Relaxed crystal structures

Ti12Mn12C5 (F-43m), relaxed in r2SCAN:
{"group": "F-43m", "cell": {"a": 11.553}, "sites": [["Ti", "24f", 0.1809, 0, 0], ["Ti", "24g", 0.5655, 0.25, 0.25], ["Mn", "16e", 0.3753, 0.3753, 0.3753], ["Mn", "16e", 0.1709, 0.1709, 0.1709], ["Mn", "16e", 0.5805, 0.5805, 0.5805], ["C", "16e", 0.8707, 0.8707, 0.8707], ["C", "4a", 0, 0, 0]]}

Ti12Mn12C5 (F-43m), no spin, relaxed in r2SCAN:
{"group": "F-43m", "cell": {"a": 11.168}, "sites": [["Ti", "24f", 0.1887, 0, 0], ["Ti", "24g", 0.5529, 0.25, 0.25], ["Mn", "16e", 0.3776, 0.3776, 0.3776], ["Mn", "16e", 0.1751, 0.1751, 0.1751], ["Mn", "16e", 0.5772, 0.5772, 0.5772], ["C", "16e", 0.8682, 0.8682, 0.8682], ["C", "4a", 0, 0, 0]]}

Ti12Cr12C5 (F-43m), relaxed in r2SCAN:
{"group": "F-43m", "cell": {"a": 11.595}, "sites": [["Ti", "24f", 0.182, 0, 0], ["Ti", "24g", 0.5574, 0.25, 0.25], ["Cr", "16e", 0.3748, 0.3748, 0.3748], ["Cr", "16e", 0.1667, 0.1667, 0.1667], ["Cr", "16e", 0.5843, 0.5843, 0.5843], ["C", "16e", 0.8677, 0.8677, 0.8677], ["C", "4a", 0, 0, 0]]}

Ti2Fe2C (Fd-3m), relaxed in r2SCAN:
{"group": "Fd-3m", "origin": 2, "cell": {"a": 11.372}, "sites": [["Ti", "48f", 0.3114, 0.125, 0.125], ["Fe", "32e", 0.296, 0.296, 0.296], ["Fe", "16d", 0.5, 0.5, 0.5], ["C", "16c", 0, 0, 0], ["C", "8a", 0.125, 0.125, 0.125]]}

Ti5Co5Sn2C3 (I4/mmm), relaxed in r2SCAN:
{"group": "I4/mmm", "cell": {"a": 4.312, "c": 39.574}, "sites": [["Ti", "4c", 0, 0.5, 0], ["Ti", "4e", 0, 0, 0.053], ["Ti", "4e", 0, 0, 0.447], ["Ti", "4e", 0, 0, 0.1356], ["Ti", "4e", 0, 0, 0.288], ["Co", "8g", 0, 0.5, 0.1013], ["Co", "8g", 0, 0.5, 0.1742], ["Co", "4d", 0, 0.5, 0.25], ["Sn", "4e", 0, 0, 0.3636], ["Sn", "4e", 0, 0, 0.212], ["C", "2a", 0, 0, 0], ["C", "2b", 0, 0, 0.5], ["C", "8g", 0, 0.5, 0.0541]]}

Ti9Co8Sn3C6 (P4/mmm), relaxed in r2SCAN:
{"group": "P4/mmm", "cell": {"a": 4.314, "c": 16.793}, "sites": [["Ti", "2f", 0, 0.5, 0], ["Ti", "2g", 0, 0, 0.1248], ["Ti", "2h", 0.5, 0.5, 0.1248], ["Ti", "2g", 0, 0, 0.3196], ["Ti", "1d", 0.5, 0.5, 0.5], ["Co", "4i", 0, 0.5, 0.2387], ["Co", "4i", 0, 0.5, 0.4107], ["Sn", "2h", 0.5, 0.5, 0.3216], ["Sn", "1b", 0, 0, 0.5], ["C", "1a", 0, 0, 0], ["C", "1c", 0.5, 0.5, 0], ["C", "4i", 0, 0.5, 0.1273]]}
